Relaxed crystal structures

Nb8Ge (Fmmm), relaxed in r2SCAN:
{"group": "Fmmm", "cell": {"a": 4.63, "b": 9.849, "c": 13.966}, "sites": [["Nb", "8h", 0, 0.3302, 0], ["Nb", "8i", 0, 0, 0.3376], ["Nb", "16m", 0, 0.1649, 0.1651], ["Ge", "4a", 0, 0, 0]]}

Nb3Mn2Ge (I41/amd), relaxed in r2SCAN:
{"group": "I4_1/amd", "origin": 2, "cell": {"a": 7.996, "c": 11.774}, "sites": [["Nb", "8e", 0, 0.25, 0.1667], ["Nb", "16g", 0.3134, 0.5634, 0.875], ["Mn", "16h", 0, 0.0785, 0.7945], ["Ge", "8c", 0, 0, 0]]}

Nb4Mn3Ge (I4/mmm), relaxed in r2SCAN:
{"group": "I4/mmm", "cell": {"a": 5.745, "c": 7.843}, "sites": [["Nb", "8f", 0.25, 0.25, 0.25], ["Mn", "2a", 0, 0, 0], ["Mn", "4c", 0, 0.5, 0], ["Ge", "2b", 0, 0, 0.5]]}

Nb4Mn3Ge (Im-3m), no spin, relaxed in r2SCAN:
{"group": "Im-3m", "cell": {"a": 6.184}, "sites": [["Nb", "8c", 0.25, 0.25, 0.25], ["Mn", "6b", 0, 0.5, 0.5], ["Ge", "2a", 0, 0, 0]]}

Nb4Fe3Ge (Im-3m), relaxed in r2SCAN:
{"group": "Im-3m", "cell": {"a": 6.245}, "sites": [["Nb", "8c", 0.25, 0.25, 0.25], ["Fe", "6b", 0, 0.5, 0.5], ["Ge", "2a", 0, 0, 0]]}

Nb4Mn2Ge (Cmmm), relaxed in r2SCAN:
{"group": "Cmmm", "cell": {"a": 4.995, "b": 8.887, "c": 5.06}, "sites": [["Nb", "4k", 0, 0, 0.2593], ["Nb", "4j", 0, 0.3331, 0.5], ["Mn", "4e", 0.25, 0.25, 0], ["Ge", "2b", 0.5, 0, 0]]}

Nb4Fe2Ge (Cmmm), relaxed in r2SCAN:
{"group": "Cmmm", "cell": {"a": 4.939, "b": 8.744, "c": 5.02}, "sites": [["Nb", "4k", 0, 0, 0.2549], ["Nb", "4j", 0, 0.3323, 0.5], ["Fe", "4e", 0.25, 0.25, 0], ["Ge", "2b", 0.5, 0, 0]]}

Nb4Fe2Ge (Cmmm), relaxed in PBEsol:
{"group": "Cmmm", "cell": {"a": 4.89, "b": 8.53, "c": 4.981}, "sites": [["Nb", "4k", 0, 0, 0.2539], ["Nb", "4j", 0, 0.3323, 0.5], ["Fe", "4e", 0.25, 0.25, 0], ["Ge", "2b", 0.5, 0, 0]]}

Nb4MnFeGe (P2/m), relaxed in r2SCAN:
{"group": "P2/m", "cell": {"a": 5.059, "b": 5.024, "c": 5.028, "beta": 120.61}, "sites": [["Nb", "2i", 0, 0.2557, 0], ["Nb", "2n", 0.3296, 0.5, 0.6676], ["Mn", "1d", 0.5, 0, 0], ["Fe", "1c", 0, 0, 0.5], ["Ge", "1g", 0.5, 0, 0.5]]}

Nb4Fe2Ge (P6/mmm), relaxed in PBEsol:
{"group": "P6/mmm", "cell": {"a": 8.44, "c": 5.02}, "sites": [["Nb", "2e", 0, 0, 0.248], ["Nb", "4h", "1/3", "2/3", 0.2557], ["Nb", "6k", 0.3308, 0, 0.5], ["Fe", "6l", 0.1632, 0.3264, 0], ["Ge", "3f", 0.5, 0, 0]]}

Nb4Mn2Ge (P6/mmm), relaxed in r2SCAN:
{"group": "P6/mmm", "cell": {"a": 8.722, "c": 5.104}, "sites": [["Nb", "2e", 0, 0, 0.2578], ["Nb", "4h", "1/3", "2/3", 0.2589], ["Nb", "6k", 0.3315, 0, 0.5], ["Mn", "6l", 0.164, 0.328, 0], ["Ge", "3f", 0.5, 0, 0]]}

Nb7Fe4Ge2 (C2/m), relaxed in r2SCAN:
{"group": "C2/m", "cell": {"a": 8.844, "b": 4.95, "c": 9.59, "beta": 108.75}, "sites": [["Nb", "2d", 0, 0.5, 0.5], ["Nb", "4i", 0.0474, 0, 0.1389], ["Nb", "4i", 0.1514, 0, 0.4527], ["Nb", "4i", 0.3315, 0, 0.0008], ["Fe", "8j", 0.342, 0.2527, 0.2653], ["Ge", "4i", 0.5979, 0, 0.2647]]}

Nb7WMn4Ge2 (Pmm2), relaxed in r2SCAN:
{"group": "Pmm2", "cell": {"a": 4.958, "b": 8.816, "c": 5.06}, "sites": [["W", "1a", 0, 0, 0.259], ["Nb", "1a", 0, 0, 0.749], ["Nb", "1d", 0.5, 0.5, 0.2682], ["Nb", "1d", 0.5, 0.5, 0.7511], ["Nb", "2g", 0, 0.331, 0.5073], ["Nb", "2h", 0.5, 0.1649, 0.5054], ["Mn", "4i", 0.2488, 0.2482, 0.0098], ["Ge", "1c", 0.5, 0, 0.0086], ["Ge", "1b", 0, 0.5, 0.0065]]}
